Relaxed structures: Fm-3m AgBr(100) on P63/mmc MoSe2(0001)

3 cells of AgBr(100) on 5 of MoSe2(0001), with [001] along [1-100]; the film is strained by −0.1% and −3.9% in the plane and +2.4% along its normal. The learned potential PET-MAD placed the film on the substrate, for up to three pairs of terminations. DFT then relaxed up to 6 Å on each side of the interface, with the rest of the substrate held and the rest of the film rigid, and the same atoms of each slab alone.

The interface (24 Ag, 24 Br, 20 Mo and 40 Se atoms), relaxed in r2SCAN+rVV10:
108
Lattice="0 5.733 0 -8.2749 -2.8665 0 0 0 60.48" pbc="T T F"
Se -6.615 -1.911 6.745
Se -8.27 0.955 6.745
Se -4.96 0.955 6.745
Se -1.65 0.955 6.745
Se -3.305 3.822 6.745
Mo -8.272 -0.956 8.399
Mo -4.962 -0.956 8.399
Mo -6.617 1.91 8.399
Mo -3.307 1.91 8.399
Mo -1.652 4.777 8.399
Se -6.617 -1.912 10.048
Se -8.273 0.954 10.048
Se -4.963 0.954 10.048
Se -1.653 0.954 10.048
Se -3.308 3.821 10.048
Se -4.965 -0.956 13.333
Se -6.62 1.911 13.333
Se -3.31 1.911 13.333
Se 0 1.911 13.333
Se -1.655 4.777 13.333
Mo -6.62 -1.911 14.992
Mo -4.965 0.956 14.992
Mo -1.655 0.956 14.992
Mo -3.31 3.822 14.992
Mo 0 3.822 14.992
Se -4.965 -0.956 16.652
Se -6.62 1.911 16.652
Se -3.31 1.911 16.652
Se 0 1.911 16.652
Se -1.655 4.777 16.652
Se -6.62 -1.911 19.896
Se -4.965 0.956 19.896
Se -1.655 0.956 19.896
Se -3.31 3.822 19.896
Se 0 3.822 19.896
Mo -4.965 -0.956 21.555
Mo -6.62 1.911 21.555
Mo -3.31 1.911 21.555
Mo 0 1.911 21.555
Mo -1.655 4.777 21.555
Se -6.62 -1.911 23.215
Se -4.965 0.956 23.215
Se -1.655 0.956 23.215
Se -3.31 3.822 23.215
Se 0 3.822 23.215
Se -4.972 -0.908 26.454
Se -6.635 1.959 26.452
Se -3.317 1.954 26.462
Se -0.021 1.958 26.457
Se -1.672 4.82 26.464
Mo -6.634 -1.856 28.101
Mo -4.978 1.006 28.109
Mo -1.667 0.995 28.124
Mo -3.325 3.863 28.122
Mo -0.013 3.869 28.114
Se -4.985 -0.898 29.763
Se -3.326 1.943 29.777
Se -6.631 1.979 29.757
Se -0.007 1.96 29.767
Se -1.668 4.803 29.781
Ag -4.061 0.7 32.931
Ag -1.302 3.634 32.858
Ag -6.824 -2.271 33.014
Br -6.818 0.607 32.975
Br -1.305 0.763 32.983
Br -4.064 3.567 32.988
Br -6.821 -2.13 35.917
Ag -6.826 0.738 35.858
Br -4.071 0.761 35.894
Ag -1.311 0.793 35.861
Ag -4.057 3.634 35.862
Br -1.302 3.649 35.87
Ag -6.824 -2.104 38.808
Br -6.824 0.762 38.808
Ag -4.066 0.762 38.808
Br -1.307 0.762 38.808
Br -4.066 3.629 38.808
Ag -1.307 3.629 38.808
Br -6.824 -2.104 41.746
Ag -6.824 0.762 41.746
Br -4.066 0.762 41.746
Ag -1.307 0.762 41.746
Ag -4.066 3.629 41.746
Br -1.307 3.629 41.746
Ag -6.824 -2.104 44.684
Br -6.824 0.762 44.684
Ag -4.066 0.762 44.684
Br -1.307 0.762 44.684
Br -4.066 3.629 44.684
Ag -1.307 3.629 44.684
Br -6.824 -2.104 47.622
Ag -6.824 0.762 47.622
Br -4.066 0.762 47.622
Ag -1.307 0.762 47.622
Ag -4.066 3.629 47.622
Br -1.307 3.629 47.622
Br -6.824 0.763 50.488
Br -1.307 0.763 50.488
Br -4.066 3.629 50.488
Ag -6.827 -2.108 50.838
Ag -4.069 0.759 50.838
Ag -1.311 3.625 50.838
Ag -6.821 0.771 53.285
Ag -1.304 0.771 53.285
Ag -4.063 3.637 53.285
Br -6.82 -2.093 53.703
Br -4.061 0.774 53.703
Br -1.303 3.64 53.703

The strained slab of Fm-3m AgBr(100) alone (24 Ag and 24 Br atoms), relaxed in r2SCAN+rVV10:
48
Lattice="0 5.733 0 -8.2749 -2.8665 0 0 0 34.56" pbc="T T F"
Br -6.323 0.241 6.8
Br -0.807 0.241 6.819
Br -3.564 3.102 6.821
Ag -3.515 0.123 7.415
Ag -6.27 3.008 7.401
Ag -0.752 3.007 7.402
Ag -6.895 0.86 9.557
Ag -1.378 0.857 9.587
Ag -4.132 3.723 9.602
Br -6.877 -2.028 10.032
Br -4.123 0.839 10.035
Br -1.357 3.704 10.036
Ag -6.843 -2.069 12.904
Br -6.843 0.797 12.904
Ag -4.085 0.798 12.904
Br -1.327 0.797 12.904
Br -4.085 3.664 12.904
Ag -1.327 3.664 12.904
Br -6.843 -2.069 15.842
Ag -6.843 0.797 15.842
Br -4.085 0.798 15.842
Ag -1.327 0.797 15.842
Ag -4.085 3.664 15.842
Br -1.327 3.664 15.842
Ag -6.843 -2.069 18.78
Br -6.843 0.797 18.78
Ag -4.085 0.798 18.78
Br -1.327 0.797 18.78
Br -4.085 3.664 18.78
Ag -1.327 3.664 18.78
Br -6.843 -2.069 21.718
Ag -6.843 0.797 21.718
Br -4.085 0.798 21.718
Ag -1.327 0.797 21.718
Ag -4.085 3.664 21.718
Br -1.327 3.664 21.718
Br -6.844 0.798 24.584
Br -1.327 0.798 24.584
Br -4.085 3.664 24.584
Ag -6.847 -2.072 24.933
Ag -4.088 0.794 24.933
Ag -1.33 3.66 24.933
Ag -6.84 0.806 27.38
Ag -1.324 0.806 27.38
Ag -4.082 3.672 27.38
Br -6.839 -2.058 27.799
Br -4.081 0.809 27.799
Br -1.323 3.675 27.799
